Relaxed point defects in Nb4N5 (I4/m)

Each is one defect in a periodic cell, named by the atoms that it adds and removes. Nearby atoms may have rearranged, and its site needn't be the most stable one. Unless it was free, the lattice is the bulk crystal's, which may come from another functional.

La in place of one Nb atom (LaN40Nb31), relaxed in r2SCAN:
72
Lattice="-6.8792 6.8792 0 -6.8792 -6.8792 0 6.8792 0 8.5596" pbc="T T T"
La -6.106 -4.894 0.001
N -8.376 -4.039 0.001
N -5.529 -2.608 0.001
Nb -7.592 -1.944 0.001
N -9.671 -1.372 0.001
N -2.808 -1.36 0.001
Nb -11.773 -0.832 0.001
Nb -4.927 -0.66 0.002
N -6.852 0.001 0.001
Nb -1.955 0.636 0.001
Nb -8.846 0.695 0.001
N -10.811 1.178 0.001
N -4.049 1.384 0.001
Nb -6.15 1.968 0.001
N -8.223 2.732 0.001
N -5.553 4.039 0.001
Nb -7.627 4.849 0.001
N -6.908 6.691 0.001
N -7.521 -2.108 2.143
N -0.648 -2.143 2.147
Nb -9.6 -1.486 2.14
Nb -2.69 -1.471 2.13
N -4.746 -0.618 2.132
N -8.944 0.604 2.129
N -2.109 0.647 2.141
Nb -4.154 1.477 2.102
N -6.24 2.135 2.127
Nb -1.533 2.748 2.132
Nb -5.396 4.163 2.143
N -4.752 6.245 2.149
Nb -4.059 -5.377 2.231
N -3.444 -3.408 2.158
Nb -5.39 -2.667 2.218
Nb -8.385 2.71 2.158
N -3.465 3.449 2.161
N -6.2 -4.65 2.332
N -4.092 1.337 4.246
N -5.553 4.087 4.247
N -4.091 -5.541 4.316
N -1.321 -4.075 4.284
N -5.554 -2.792 4.314
Nb -7.594 -1.957 4.286
Nb -0.714 -1.956 4.276
N -2.798 -1.302 4.28
Nb -4.935 -0.705 4.292
Nb 1.944 -0.705 4.27
N -6.898 -0.009 4.281
N -0.019 -0.009 4.281
Nb -8.861 0.74 4.254
Nb -1.982 0.74 4.309
Nb -6.165 1.909 4.254
Nb 0.714 1.91 4.308
N -1.321 2.804 4.279
N -2.798 5.577 4.282
N -6.199 2.23 6.23
Nb 1.488 -2.666 6.344
Nb -4.057 1.503 6.332
N -2.109 -6.233 6.421
Nb -1.534 -4.131 6.43
N -3.465 -3.431 6.401
Nb -5.396 -2.716 6.419
N -0.642 -2.108 6.419
Nb -2.722 -1.486 6.423
N -4.752 -0.634 6.414
N 2.133 -0.618 6.43
N -2.064 0.604 6.433
N 0.639 2.135 6.435
Nb -1.506 2.71 6.404
N -3.444 3.472 6.404
N -0.648 4.736 6.415
Nb -2.69 5.409 6.432
Nb 2.725 1.476 6.459
